Relaxed point defects in ZnAl2S4 (I-4)

Each is one defect in a periodic cell, named by the atoms that it adds and removes. Nearby atoms may have rearranged, and its site needn't be the most stable one. Unless it was free, the lattice is the bulk crystal's, which may come from another functional.

One S vacancy (Al16S31Zn8, charge +2), relaxed in r2SCAN:
55
Lattice="-10.62 0 0 0 -10.62 0 -5.31 -5.31 10.3569" pbc="T T T"
Zn -5.246 -5.258 0.019
Al -7.913 -2.679 0.025
Al -2.678 -2.712 0.018
Zn -5.231 -0.084 0.051
S -1.239 -6.765 1.23
S -3.932 -9.28 1.369
S -6.673 -6.644 1.36
S -3.935 -3.963 1.396
S -9.224 -3.944 1.361
S -6.664 -1.362 1.357
S -1.405 -1.389 1.367
Al -5.298 -7.983 2.606
Al -10.605 -2.662 2.608
Al -5.316 -2.656 2.625
Al -10.984 -7.654 3.014
S -9.323 -11.867 3.809
S -4.021 -11.89 3.843
S -6.652 -9.326 3.806
S -4.011 -6.59 3.828
S -6.623 -4.034 3.839
S -11.981 -9.383 3.875
S -9.312 -6.561 3.888
S -11.915 -4.018 3.852
Zn -7.957 -13.252 5.149
Zn -2.676 -13.262 5.168
Al -10.589 -10.634 5.213
Al -5.348 -10.618 5.158
Zn -7.951 -8.002 5.225
Zn -2.734 -7.952 5.229
Al -5.319 -5.305 5.174
Al -10.616 -5.236 5.238
S -11.925 -11.903 6.524
S -6.596 -11.923 6.515
S -4.096 -9.293 6.521
S -11.908 -6.601 6.508
S -6.605 -6.598 6.521
S -9.328 -3.953 6.542
S -4.03 -4.008 6.515
S -9.332 -9.33 6.55
Al -13.29 -10.553 7.699
Al -13.29 -5.308 7.722
Al -7.989 -5.305 7.738
Al -7.951 -10.639 7.772
S -11.909 -14.675 9.016
S -6.644 -14.581 8.992
S -14.53 -11.997 8.962
S -9.248 -11.995 9.046
S -11.964 -9.272 9.014
S -6.661 -9.275 9.038
S -14.502 -6.705 9.016
S -9.234 -6.708 9.011
Al -12.794 -12.926 9.941
Zn -5.628 -5.718 10.016
Zn -15.838 -10.566 10.338
Al -7.981 -13.341 10.353

One S vacancy (Al16S31Zn8, charge -2), relaxed in r2SCAN:
55
Lattice="-10.62 0 0 0 -10.62 0 -5.31 -5.31 10.3569" pbc="T T T"
Al -2.635 -7.981 0.03
Al -2.63 -2.596 0.006
Zn -5.367 -5.427 0.083
Al -8.621 -8.376 0.309
S -1.262 -1.3 1.227
S -6.744 -6.788 1.322
S -9.266 -3.97 1.331
S -3.95 -3.92 1.315
S -6.703 -1.4 1.311
S -3.949 -9.267 1.37
S -1.337 -6.695 1.352
Al -10.196 -7.855 2.379
Al -10.631 -2.618 2.519
Al -5.344 -7.937 2.562
Al -5.319 -2.66 2.569
S -11.674 -9.203 3.724
S -9.318 -11.906 3.811
S -4.034 -11.913 3.826
S -11.907 -3.982 3.815
S -6.62 -9.306 3.864
S -4.028 -6.625 3.871
S -9.255 -6.45 3.945
S -6.583 -4.01 3.863
Al -10.613 -10.587 5.127
Zn -13.153 -7.992 5.091
Zn -7.98 -13.267 5.178
Al -5.311 -10.609 5.171
Zn -7.977 -7.914 5.202
Al -5.299 -5.317 5.206
Al -10.627 -5.245 5.203
Zn -2.653 -2.653 5.168
S -11.899 -11.9 6.478
S -6.613 -11.89 6.506
S -3.926 -9.379 6.455
S -9.322 -9.34 6.511
S -11.902 -6.567 6.5
S -3.981 -4.041 6.521
S -6.624 -6.559 6.557
S -9.378 -3.933 6.553
Al -13.296 -10.715 7.825
Al -7.983 -10.625 7.793
Al -13.268 -5.348 7.846
Al -8.022 -5.26 7.785
S -14.559 -6.858 8.89
S -6.743 -14.547 8.988
S -14.627 -12.043 9.046
S -11.968 -9.349 9.04
S -6.696 -9.249 9.016
S -9.294 -6.656 9.028
S -9.249 -11.985 9.057
S -12.154 -14.564 9.188
Zn -15.489 -15.624 10.241
Zn -10.662 -15.879 10.347
Zn -5.334 -10.658 10.333
Al -13.287 -8.023 10.311

One Al vacancy (Al15S32Zn8, charge -3), relaxed in r2SCAN:
55
Lattice="-10.62 0 0 0 -10.62 0 -5.31 -5.31 10.3569" pbc="T T T"
Al -2.645 -7.933 0.007
Zn -10.622 -5.309 0.007
Al -7.978 -2.691 0.006
Zn -10.617 -10.618 0.065
S -3.965 -9.233 1.319
S -6.663 -6.677 1.31
S -1.359 -6.653 1.331
S -9.26 -3.972 1.333
S -3.965 -3.951 1.305
S -6.655 -1.39 1.314
S -1.344 -1.407 1.345
S -9.274 -9.213 1.352
Al -5.313 -7.955 2.602
Al -5.307 -2.668 2.6
Al -10.711 -8 2.678
Al -10.532 -2.625 2.675
S -9.308 -11.881 3.787
S -4.026 -11.931 3.841
S -11.934 -9.363 3.796
S -6.597 -9.308 3.844
S -9.339 -6.6 3.85
S -4.027 -6.603 3.854
S -11.908 -4.017 3.851
S -6.592 -4.018 3.854
Zn -8.056 -13.172 5.086
Zn -13.188 -8.069 5.089
Al -5.312 -10.622 5.174
Al -10.623 -5.311 5.182
Al -5.31 -5.312 5.177
Zn -13.176 -13.183 5.262
Zn -8.063 -8.043 5.264
S -6.601 -11.906 6.505
S -4.024 -9.335 6.503
S -11.926 -6.601 6.514
S -6.598 -6.593 6.506
S -9.314 -4.021 6.509
S -4.02 -4.026 6.498
S -11.886 -11.954 6.582
S -9.356 -9.287 6.568
Al -13.252 -10.715 7.676
Al -7.996 -10.525 7.672
Al -13.288 -5.316 7.745
Al -7.954 -5.303 7.748
S -12.016 -14.589 9.037
S -6.677 -14.58 9.047
S -14.597 -11.974 9.034
S -9.209 -11.96 9.005
S -12.035 -9.279 9.003
S -6.651 -9.268 9.031
S -14.563 -6.659 9.046
S -9.226 -6.649 9.041
Zn -10.628 -10.626 10.282
Al -13.311 -13.264 10.351
Al -7.933 -7.98 10.352
Zn -10.622 -5.307 10.353

One Al vacancy (Al15S32Zn8, charge -2, atomic moments summing to 0.6 μB), relaxed in r2SCAN:
55
Lattice="-10.62 0 0 0 -10.62 0 -5.31 -5.31 10.3569" pbc="T T T"
Zn -10.617 -10.618 0.04
Zn -0.008 -5.305 0.005
Al -2.628 -2.661 0.003
S -3.952 -9.236 1.323
S -6.665 -6.682 1.314
S -1.358 -6.667 1.332
S -9.268 -3.949 1.337
S -3.962 -3.944 1.313
S -6.67 -1.386 1.325
S -9.278 -9.224 1.353
S -1.344 -1.388 1.35
Al -5.313 -7.958 2.597
Al -5.307 -2.665 2.6
Al -10.686 -7.987 2.675
Al -10.565 -2.628 2.674
S -9.313 -11.894 3.849
S -4.021 -11.922 3.836
S -6.604 -9.313 3.838
S -9.323 -6.59 3.848
S -4.026 -6.595 3.84
S -6.595 -4.03 3.84
S -11.9 -9.346 3.862
S -11.916 -4.019 3.856
Zn -8.013 -13.225 5.107
Zn -13.221 -8.029 5.099
Zn -13.227 -13.22 5.249
Al -5.309 -10.617 5.168
Zn -8.025 -8.016 5.245
Al -10.621 -5.312 5.182
Al -5.311 -5.315 5.177
S -11.902 -11.948 6.532
S -6.597 -11.906 6.499
S -9.343 -9.322 6.506
S -4.021 -9.332 6.501
S -11.93 -6.594 6.514
S -6.598 -6.593 6.515
S -9.316 -4.024 6.514
S -4.029 -4.034 6.513
Al -13.248 -10.685 7.683
Al -7.987 -10.557 7.688
Al -13.286 -5.315 7.761
Al -7.96 -5.309 7.76
S -12.003 -14.574 9.033
S -6.677 -14.575 9.037
S -14.579 -11.965 9.029
S -9.233 -11.965 9
S -12.007 -9.27 8.998
S -6.665 -9.259 9.024
S -14.568 -6.671 9.038
S -9.246 -6.673 9.029
Zn -10.626 -10.624 10.303
Zn -10.623 -15.928 10.356
Al -13.308 -13.268 10.355
Al -7.959 -13.245 10.351
Al -13.283 -7.998 10.351

One interstitial S atom (Al16S33Zn8, charge -2), relaxed in r2SCAN:
57
Lattice="-10.62 0 0 0 -10.62 0 -5.31 -5.31 10.3569" pbc="T T T"
Al -8.069 -8.079 0.009
Al -7.959 -2.664 -0.001
Zn -5.379 -0.071 0.008
Al -2.879 -7.826 0.148
S -0.983 -6.868 1.22
S -4.116 -3.45 1.218
S -4.006 -9.464 1.34
S -9.26 -3.94 1.329
S -1.321 -1.308 1.301
S -9.205 -9.476 1.355
S -6.966 -6.774 1.365
S -6.847 -1.279 1.376
S -3.837 -6.268 1.462
Al -5.172 -7.807 2.445
Al -10.452 -8.078 2.603
Al -10.651 -2.658 2.553
Al -5.366 -2.435 2.636
S -9.352 -11.936 3.834
S -6.541 -9.244 3.844
S -11.967 -4.044 3.774
S -4.015 -11.807 3.921
S -11.876 -9.321 3.877
S -9.28 -6.629 3.879
S -6.537 -3.969 3.861
S -4.151 -6.801 4.331
Al -10.634 -5.321 5.112
Zn -2.672 -2.653 5.142
Zn -7.938 -13.25 5.162
Al -10.601 -10.632 5.188
Al -5.314 -10.512 5.221
Zn -7.883 -7.953 5.215
Al -5.332 -5.258 5.31
Zn -13.178 -8.046 5.352
S -9.379 -3.98 6.41
S -11.91 -11.931 6.486
S -6.596 -11.861 6.496
S -9.317 -9.321 6.498
S -3.986 -9.36 6.65
S -11.847 -6.577 6.553
S -6.681 -6.501 6.619
S -3.997 -3.957 6.573
Al -13.25 -10.698 7.812
Al -8.019 -10.658 7.773
Al -13.27 -5.318 7.759
Al -8.053 -5.178 7.786
S -9.335 -12.166 8.684
S -9.315 -6.619 8.92
S -12.007 -14.585 9.012
S -14.589 -12.061 8.964
S -14.568 -6.696 8.981
S -6.794 -14.488 9.084
S -11.97 -9.337 9.076
S -6.762 -9.301 9.082
Zn -5.351 -15.878 10.267
Zn -10.691 -10.923 10.303
Zn -15.859 -10.621 10.306
Al -7.984 -7.798 10.306

One interstitial S atom (Al16S33Zn8, charge -1, atomic moments summing to 0.7 μB), relaxed in r2SCAN:
57
Lattice="-10.62 0 0 0 -10.62 0 -5.31 -5.31 10.3569" pbc="T T T"
Zn -5.349 -5.406 0.148
Al -2.818 -7.854 0.304
S -0.984 -6.773 1.228
S -4.065 -3.561 1.162
S -4.054 -9.505 1.321
S -9.208 -9.423 1.331
S -6.955 -6.763 1.319
S -9.261 -3.938 1.307
S -6.805 -1.296 1.326
S -1.349 -1.325 1.293
S -3.864 -6.377 1.866
Al -5.348 -7.985 2.432
Al -10.656 -2.667 2.537
Al -10.441 -8.023 2.596
Al -5.353 -2.488 2.575
S -9.343 -11.938 3.799
S -11.854 -9.32 3.827
S -11.955 -4.041 3.791
S -6.554 -3.985 3.802
S -4.03 -11.849 3.889
S -6.635 -9.317 3.864
S -9.268 -6.604 3.901
S -4.218 -6.9 4.32
Al -10.615 -5.287 5.145
Zn -7.947 -2.635 5.138
Zn -2.646 -2.64 5.148
Al -10.586 -10.637 5.16
Al -5.332 -10.568 5.213
Zn -13.118 -8.069 5.315
Zn -7.911 -7.948 5.253
Al -5.346 -5.227 5.262
S -11.873 -11.928 6.485
S -6.623 -11.898 6.517
S -9.327 -9.347 6.519
S -11.858 -6.57 6.537
S -4.007 -3.958 6.53
S -9.368 -3.93 6.457
S -3.976 -9.369 6.584
S -6.657 -6.477 6.595
Al -13.29 -5.312 7.739
Al -13.231 -10.682 7.784
Al -8.003 -10.65 7.806
Al -8.024 -5.156 7.794
S -14.593 -12.057 8.898
S -9.296 -6.64 8.872
S -12.007 -14.573 8.963
S -9.304 -12.006 9.024
S -6.692 -9.258 9.005
S -14.593 -6.675 8.968
S -6.808 -14.469 9.137
S -11.993 -9.308 9.063
Zn -15.821 -10.601 10.24
Al -7.95 -7.817 10.238
Zn -5.357 -15.877 10.282
Al -13.385 -13.369 10.299
Al -13.296 -7.958 10.325
Zn -10.696 -5.401 10.272

One interstitial Zn atom (Al16S32Zn9, charge +2), relaxed in r2SCAN:
57
Lattice="-10.62 0 0 0 -10.62 0 -5.31 -5.31 10.3569" pbc="T T T"
S -9.292 -9.28 1.318
S -3.967 -9.283 1.329
S -6.724 -6.679 1.333
S -1.348 -6.726 1.271
S -9.271 -3.972 1.337
S -4.026 -3.932 1.274
S -6.707 -1.374 1.318
S -1.413 -1.368 1.326
Al -5.387 -8.027 2.525
Al -10.615 -2.626 2.522
Al -10.604 -8.031 2.631
Zn -2.682 -5.33 2.565
Al -5.392 -2.624 2.628
S -9.361 -11.93 3.827
S -4.042 -11.906 3.817
S -11.958 -9.362 3.822
S -6.642 -9.338 3.833
S -9.355 -6.603 3.825
S -6.645 -4.048 3.824
S -4.076 -6.661 3.877
S -11.921 -3.993 3.88
Zn -2.75 -13.208 5.237
Al -10.649 -10.644 5.17
Al -5.351 -10.631 5.169
Zn -13.25 -8.061 5.241
Zn -8.002 -7.987 5.176
Al -10.607 -5.374 5.229
Al -5.389 -5.281 5.225
Zn -8.002 -2.665 5.167
S -11.93 -11.929 6.522
S -6.627 -11.937 6.499
S -9.372 -9.337 6.501
S -4.068 -9.345 6.52
S -11.95 -6.625 6.516
S -6.633 -6.629 6.516
S -9.363 -4.021 6.514
S -4.045 -4.029 6.51
Al -7.998 -10.636 7.725
Al -13.309 -10.637 7.758
Al -13.309 -5.326 7.779
Al -7.999 -5.326 7.755
S -12.012 -14.572 9.007
S -6.696 -14.571 8.987
S -14.609 -12.013 8.991
S -9.295 -11.995 8.99
S -12.011 -9.26 8.99
S -6.702 -9.279 8.993
S -14.609 -6.691 9.013
S -9.305 -6.691 8.996
Al -13.315 -13.294 10.339
Al -8.049 -13.34 10.282
Zn -10.731 -10.703 10.265
Zn -15.884 -10.573 10.272
Al -13.304 -7.979 10.337
Al -7.952 -7.935 10.282
Zn -10.664 -5.323 10.334
Zn -5.347 -5.318 10.33

One interstitial Al atom (Al17S32Zn8, charge +3), relaxed in r2SCAN:
57
Lattice="-10.62 0 0 0 -10.62 0 -5.31 -5.31 10.3569" pbc="T T T"
S -3.909 -9.254 1.328
S -9.277 -9.209 1.325
S -6.698 -6.621 1.335
S -1.337 -6.636 1.291
S -9.207 -3.933 1.338
S -3.949 -3.916 1.295
S -6.632 -1.345 1.32
S -1.376 -1.301 1.328
Al -5.343 -7.984 2.476
Al -10.563 -2.572 2.479
Al -2.641 -5.276 2.573
Al -10.557 -7.979 2.671
Al -5.352 -2.572 2.668
S -9.339 -11.91 3.828
S -3.993 -11.836 3.811
S -11.918 -9.332 3.816
S -6.569 -9.264 3.824
S -9.29 -6.542 3.821
S -6.616 -4.008 3.821
S -4.005 -6.577 3.854
S -11.903 -3.973 3.859
Zn -7.961 -13.236 5.172
Al -10.605 -10.605 5.175
Al -5.305 -10.57 5.173
Zn -7.942 -7.936 5.167
Al -5.359 -5.189 5.249
Zn -2.758 -13.124 5.271
Zn -13.156 -8.043 5.271
Al -10.548 -5.366 5.252
S -11.889 -11.897 6.522
S -6.577 -11.891 6.491
S -9.325 -9.283 6.485
S -4.02 -9.278 6.518
S -11.903 -6.584 6.541
S -6.573 -6.579 6.51
S -9.331 -3.976 6.509
S -4.002 -3.973 6.537
Al -7.952 -10.585 7.702
Al -13.265 -10.587 7.751
Al -13.262 -5.277 7.801
Al -7.952 -5.278 7.752
S -11.962 -14.52 9.017
S -6.654 -14.518 8.996
S -14.569 -11.964 8.988
S -9.255 -11.944 8.968
S -11.962 -9.208 8.985
S -6.651 -9.223 8.967
S -14.566 -6.653 9.014
S -9.252 -6.657 8.995
Zn -10.728 -10.697 10.223
Zn -15.801 -10.472 10.223
Zn -10.611 -15.906 10.325
Zn -5.293 -15.893 10.326
Al -8.04 -13.302 10.26
Al -13.28 -13.249 10.34
Al -13.251 -7.927 10.338
Al -7.868 -7.873 10.262

One interstitial Al atom (Al17S32Zn8, charge +2, atomic moments summing to 0.3 μB), loosely relaxed in r2SCAN:
57
Lattice="-10.62 0 0 0 -10.62 0 -5.31 -5.31 10.3569" pbc="T T T"
Zn -5.301 -10.593 0.007
Al -7.941 -7.943 -0.001
Al -2.743 -7.901 0.018
S -9.217 -9.266 1.32
S -1.159 -6.671 1.26
S -6.687 -6.608 1.342
S -9.215 -3.923 1.328
S -3.986 -3.82 1.269
S -6.68 -1.32 1.332
S -1.367 -1.311 1.308
S -3.906 -9.269 1.361
Al -2.873 -5.555 2.325
Al -5.245 -7.884 2.497
Al -10.626 -2.633 2.496
Al -10.477 -8.001 2.656
Al -5.36 -2.542 2.655
S -12.028 -4.101 3.715
S -9.368 -11.944 3.812
S -3.987 -11.841 3.819
S -11.896 -9.29 3.824
S -6.534 -9.213 3.824
S -9.268 -6.544 3.839
S -6.58 -4 3.843
S -4.018 -6.587 4.031
Zn -7.965 -13.241 5.159
Zn -2.711 -13.199 5.197
Al -10.601 -10.609 5.154
Al -5.3 -10.553 5.158
Zn -7.913 -7.922 5.194
Al -10.599 -5.325 5.175
Zn -13.148 -8.038 5.324
Al -5.358 -5.179 5.321
S -11.885 -11.912 6.481
S -6.585 -11.875 6.47
S -9.315 -9.299 6.473
S -4.009 -9.308 6.545
S -11.876 -6.556 6.543
S -9.373 -3.956 6.472
S -6.611 -6.539 6.576
S -3.986 -3.937 6.569
Al -7.953 -10.592 7.714
Al -13.24 -10.618 7.75
Al -13.246 -5.263 7.804
Al -8.007 -5.223 7.77
S -11.936 -14.518 9.025
S -6.718 -14.483 9.033
S -14.543 -11.99 8.978
S -9.258 -11.947 8.961
S -11.965 -9.225 8.991
S -6.664 -9.229 8.989
S -14.562 -6.637 9.006
S -9.288 -6.636 8.98
Zn -15.769 -10.489 10.214
Al -7.9 -7.845 10.249
Zn -5.313 -15.865 10.304
Zn -10.665 -10.678 10.273
Al -13.253 -7.925 10.33

S in place of one Zn atom (Al16S33Zn7, charge +4), loosely relaxed in r2SCAN:
56
Lattice="-10.62 0 0 0 -10.62 0 -5.31 -5.31 10.3569" pbc="T T T"
Al -2.816 -2.823 0.037
Al -2.678 -7.916 0.096
Al -7.954 -2.667 0.133
S -9.273 -9.28 1.182
S -4.031 -4.242 1.229
S -3.938 -9.274 1.339
S -6.761 -6.702 1.331
S -1.335 -6.654 1.343
S -9.439 -3.803 1.33
S -6.614 -1.352 1.341
S -1.962 -1.527 1.868
Al -5.241 -2.805 2.413
Al -5.306 -7.95 2.559
Al -10.706 -7.924 2.681
Al -10.727 -2.712 2.815
S -3.494 -12.161 3.329
S -6.658 -9.356 3.75
S -9.27 -6.637 3.818
S -4.009 -6.581 3.782
S -6.553 -3.922 3.836
S -9.38 -11.882 3.856
S -11.937 -9.343 3.855
S -11.865 -4.221 3.966
Zn -7.951 -13.217 5.145
Zn -13.241 -7.87 5.121
Al -5.296 -5.298 5.112
Al -10.628 -10.593 5.24
Zn -7.983 -7.983 5.184
Zn -13.149 -2.751 5.18
Al -10.502 -5.403 5.295
Al -5.596 -10.19 5.472
S -11.947 -11.895 6.528
S -6.558 -11.862 6.534
S -3.987 -9.172 6.543
S -6.496 -6.673 6.47
S -4.063 -3.927 6.459
S -9.329 -9.301 6.562
S -11.908 -6.636 6.608
S -9.176 -4.054 6.566
Al -13.216 -5.134 7.619
Al -13.329 -10.601 7.74
Al -7.873 -5.468 7.73
Al -7.973 -10.594 7.816
S -9.217 -12.094 8.949
S -6.436 -14.598 9.047
S -11.916 -14.533 8.958
S -14.631 -11.967 8.968
S -12.086 -9.211 9.02
S -6.668 -9.201 9.056
S -9.204 -6.674 9.06
S -14.667 -6.417 9.065
Al -13.203 -13.185 10.177
Zn -10.746 -10.752 10.217
S -15.817 -15.799 10.332
Zn -5.315 -10.604 10.343
Zn -10.599 -5.297 10.319

S in place of one Zn atom (Al16S33Zn7, charge +3, atomic moments summing to 0.7 μB), loosely relaxed in r2SCAN:
56
Lattice="-10.62 0 0 0 -10.62 0 -5.31 -5.31 10.3569" pbc="T T T"
Zn -0.032 -5.325 0.004
Al -2.82 -2.781 0.019
S -10.251 -10.611 0.08
Al -7.918 -2.704 0.139
S -3.994 -4.22 1.24
S -9.095 -9.34 1.312
S -3.968 -9.251 1.334
S -1.346 -6.74 1.301
S -9.425 -3.833 1.333
S -6.748 -6.665 1.353
S -6.592 -1.386 1.372
S -1.952 -1.48 1.842
Al -5.207 -2.807 2.444
Al -10.665 -7.993 2.608
Al -5.304 -7.926 2.565
Al -10.733 -2.7 2.765
S -3.475 -12.138 3.325
S -9.391 -11.885 3.842
S -11.931 -9.347 3.841
S -6.645 -9.325 3.778
S -9.291 -6.649 3.774
S -4.017 -6.574 3.818
S -11.904 -4.223 3.874
S -6.524 -3.905 3.878
Zn -13.237 -7.885 5.117
Zn -7.978 -13.216 5.152
Al -10.635 -10.596 5.228
Zn -7.991 -7.934 5.184
Al -10.547 -5.405 5.206
Al -5.301 -5.302 5.169
Zn -13.147 -2.779 5.159
Al -5.614 -10.159 5.51
S -11.957 -11.905 6.509
S -6.586 -11.836 6.541
S -9.337 -9.287 6.534
S -6.562 -6.621 6.511
S -9.284 -4.042 6.478
S -4.028 -3.95 6.494
S -3.97 -9.188 6.562
S -11.892 -6.64 6.571
Al -7.954 -5.349 7.75
Al -13.179 -5.163 7.655
Al -13.324 -10.635 7.766
Al -8.01 -10.578 7.824
S -6.711 -14.427 8.86
S -9.294 -12.031 8.945
S -11.908 -14.514 8.978
S -14.623 -11.993 9.001
S -12.061 -9.239 9.018
S -9.253 -6.676 9.038
S -6.676 -9.206 9.062
S -14.492 -6.495 9.142
Al -13.207 -13.206 10.246
Zn -10.733 -10.726 10.248
Al -8.016 -13.28 10.334
Zn -10.609 -5.304 10.336

S in place of one Al atom (Al15S33Zn8, charge +1), loosely relaxed in r2SCAN:
56
Lattice="-10.62 0 0 0 -10.62 0 -5.31 -5.31 10.3569" pbc="T T T"
Zn -5.31 -10.617 0.003
Zn -10.615 -5.334 0.013
Zn -5.313 -5.315 0.019
Al -7.971 -2.651 0.004
S -9.24 -9.276 1.321
S -6.682 -6.676 1.345
S -9.246 -3.967 1.344
S -3.944 -3.94 1.339
S -6.683 -1.357 1.347
S -1.37 -1.35 1.318
S -3.939 -9.258 1.355
S -1.365 -6.707 1.355
Al -10.656 -2.686 2.531
Al -10.574 -7.975 2.565
Al -5.317 -7.965 2.594
Al -5.311 -2.653 2.585
S -9.287 -11.922 3.73
S -4.021 -11.897 3.836
S -11.955 -9.384 3.814
S -6.617 -9.327 3.846
S -4.01 -6.596 3.832
S -11.916 -4.017 3.836
S -6.601 -4.024 3.834
S -9.327 -6.626 3.852
Zn -2.713 -2.697 5.129
S -10.641 -10.632 5.171
Al -5.326 -10.62 5.176
Zn -7.926 -7.945 5.199
Zn -2.685 -7.932 5.21
Al -10.62 -5.315 5.167
Al -5.305 -5.308 5.18
Zn -7.953 -2.675 5.177
S -11.932 -11.93 6.516
S -6.641 -11.885 6.507
S -4.023 -9.328 6.509
S -11.906 -6.604 6.51
S -6.579 -6.587 6.535
S -9.337 -4.013 6.498
S -4.02 -4.015 6.524
S -9.314 -9.162 6.66
Al -13.297 -10.572 7.804
Al -7.961 -10.594 7.802
Al -13.27 -5.312 7.77
Al -7.967 -5.298 7.764
S -11.966 -14.555 8.999
S -6.676 -14.552 9.009
S -14.556 -11.991 9.003
S -9.265 -11.972 9.021
S -6.639 -9.254 9.04
S -11.972 -9.245 9.029
S -14.566 -6.681 9.009
S -9.263 -6.67 9.011
Al -7.969 -7.965 10.347
Zn -5.31 -5.306 10.322
Al -13.258 -13.279 10.35
Al -7.977 -13.282 10.351

S in place of one Al atom (Al15S33Zn8, charge +2, atomic moments summing to 0.7 μB), loosely relaxed in r2SCAN:
56
Lattice="-10.62 0 0 0 -10.62 0 -5.31 -5.31 10.3569" pbc="T T T"
Al -2.667 -7.974 0
Zn -5.316 -5.328 0.034
Al -2.645 -2.671 0.013
Zn -10.548 -5.366 0.076
S -9.214 -9.327 1.297
S -3.955 -9.271 1.339
S -6.701 -6.678 1.346
S -3.956 -3.939 1.346
S -6.7 -1.324 1.324
S -1.401 -1.313 1.319
S -1.331 -6.752 1.383
S -9.215 -3.918 1.397
Al -10.735 -2.698 2.491
Al -10.529 -8.034 2.556
Al -5.344 -7.979 2.585
Al -5.334 -2.628 2.552
S -4.042 -11.885 3.81
S -11.981 -9.517 3.78
S -4.024 -6.591 3.798
S -11.921 -4.064 3.802
S -6.627 -3.984 3.824
S -9.492 -11.844 3.864
S -6.641 -9.327 3.863
S -9.32 -6.701 3.881
Zn -2.749 -2.741 5.027
S -10.752 -10.675 5.059
Al -10.613 -5.351 5.146
Al -5.337 -10.622 5.168
Zn -2.756 -7.888 5.235
Al -5.302 -5.274 5.151
Zn -7.918 -13.323 5.275
Zn -7.877 -7.949 5.288
S -11.888 -11.892 6.354
S -6.668 -11.846 6.52
S -4.023 -9.34 6.502
S -11.913 -6.623 6.494
S -6.518 -6.552 6.543
S -9.352 -4.036 6.5
S -4.011 -3.984 6.497
S -9.217 -8.991 6.877
Al -13.27 -5.304 7.742
Al -7.938 -5.296 7.749
Al -13.286 -10.551 7.803
Al -7.905 -10.541 7.892
S -11.949 -14.548 8.955
S -6.677 -14.543 9.006
S -14.526 -12 8.99
S -9.246 -11.949 9.035
S -11.964 -9.248 9.032
S -14.561 -6.677 8.982
S -9.232 -6.708 8.976
S -6.559 -9.254 9.135
Al -13.238 -13.3 10.339
Al -13.28 -7.943 10.345
Zn -10.628 -5.309 10.324
Zn -5.311 -5.317 10.29

Zn in place of one S atom (Al16S31Zn9, charge +2), relaxed in r2SCAN:
56
Lattice="-10.62 0 0 0 -10.62 0 -5.31 -5.31 10.3569" pbc="T T T"
Al -2.637 -7.981 0.02
Al -7.94 -7.937 0.05
Zn -0.012 -5.299 0.01
S -1.193 -6.827 1.324
S -9.262 -3.911 1.328
S -4.05 -3.886 1.329
S -1.436 -1.325 1.326
S -6.762 -1.246 1.311
S -3.946 -9.257 1.357
S -6.698 -6.638 1.38
Zn -8.38 -10.027 2.218
Al -10.65 -2.628 2.53
Al -10.441 -8.074 2.607
Al -5.28 -7.912 2.571
Al -5.367 -2.589 2.615
S -4.043 -11.862 3.822
S -9.338 -11.805 3.77
S -11.872 -9.334 3.818
S -6.638 -9.269 3.843
S -9.276 -6.582 3.824
S -4.009 -6.577 3.836
S -11.924 -3.978 3.783
S -6.645 -3.985 3.819
Zn -2.661 -13.251 5.141
Al -10.64 -5.29 5.112
Zn -7.954 -13.25 5.172
Al -10.658 -10.583 5.231
Al -5.317 -10.63 5.204
Zn -13.259 -7.951 5.155
Al -5.322 -5.275 5.152
Zn -8.005 -7.89 5.258
S -11.914 -11.93 6.523
S -6.626 -11.896 6.519
S -9.337 -9.31 6.54
S -4.016 -9.325 6.505
S -11.907 -6.568 6.482
S -6.596 -6.558 6.528
S -9.386 -3.962 6.46
S -4.041 -3.967 6.481
Al -13.284 -5.26 7.694
Al -8.028 -5.267 7.7
Al -13.294 -10.645 7.775
Al -7.981 -10.61 7.795
S -6.688 -14.538 8.946
S -12.004 -9.244 9.003
S -14.549 -6.664 8.955
S -9.292 -6.647 8.98
S -12.036 -14.557 9.053
S -14.589 -12.018 9.066
S -9.246 -11.98 9.068
S -6.699 -9.244 9.054
Zn -5.624 -5.622 10
Zn -10.578 -15.869 10.304
Zn -10.654 -10.609 10.339
Al -13.308 -7.966 10.317
Al -8.043 -7.962 10.343

Zn in place of one S atom (Al16S31Zn9, charge +4), loosely relaxed in r2SCAN:
56
Lattice="-10.62 0 0 0 -10.62 0 -5.31 -5.31 10.3569" pbc="T T T"
S -1.304 -6.684 1.201
S -3.934 -9.26 1.342
S -6.73 -6.606 1.327
S -9.243 -3.945 1.339
S -6.598 -1.408 1.253
S -1.454 -1.337 1.337
S -3.936 -3.971 1.353
Al -5.276 -7.891 2.489
Al -10.702 -2.697 2.49
Al -5.253 -2.713 2.649
Zn -7.703 -10.905 2.861
Al -11.046 -7.585 2.968
S -4.035 -11.852 3.815
S -12.013 -9.343 3.82
S -4.042 -6.572 3.808
S -9.35 -6.509 3.832
S -11.958 -3.985 3.822
S -6.659 -4.019 3.807
S -9.429 -11.925 3.867
S -6.611 -9.226 3.874
Zn -2.701 -13.248 5.159
Al -5.277 -10.632 5.237
Al -10.693 -10.523 5.245
Zn -2.746 -7.916 5.206
Al -5.342 -5.287 5.157
Al -10.652 -5.201 5.206
Zn -8.083 -7.857 5.268
Zn -7.921 -2.728 5.251
S -11.955 -11.88 6.504
S -6.633 -11.889 6.499
S -9.361 -9.286 6.532
S -4.109 -9.228 6.533
S -11.925 -6.576 6.476
S -6.628 -6.572 6.509
S -4.071 -3.974 6.489
S -9.39 -3.928 6.554
Al -13.31 -10.522 7.685
Al -13.32 -5.282 7.673
Al -8.021 -5.28 7.723
Al -7.99 -10.605 7.773
S -6.678 -14.534 8.943
S -14.58 -11.962 8.91
S -11.966 -14.641 8.991
S -9.296 -11.974 9.011
S -11.979 -9.222 8.973
S -6.686 -9.231 8.997
S -9.284 -6.696 8.964
S -14.545 -6.648 8.998
Al -12.847 -12.878 9.891
Zn -5.687 -5.668 9.973
Zn -10.493 -15.887 10.283
Al -7.997 -13.292 10.311
Zn -15.883 -10.55 10.287
Zn -10.594 -10.542 10.33
Al -13.328 -8.016 10.289
Al -8.019 -7.99 10.333
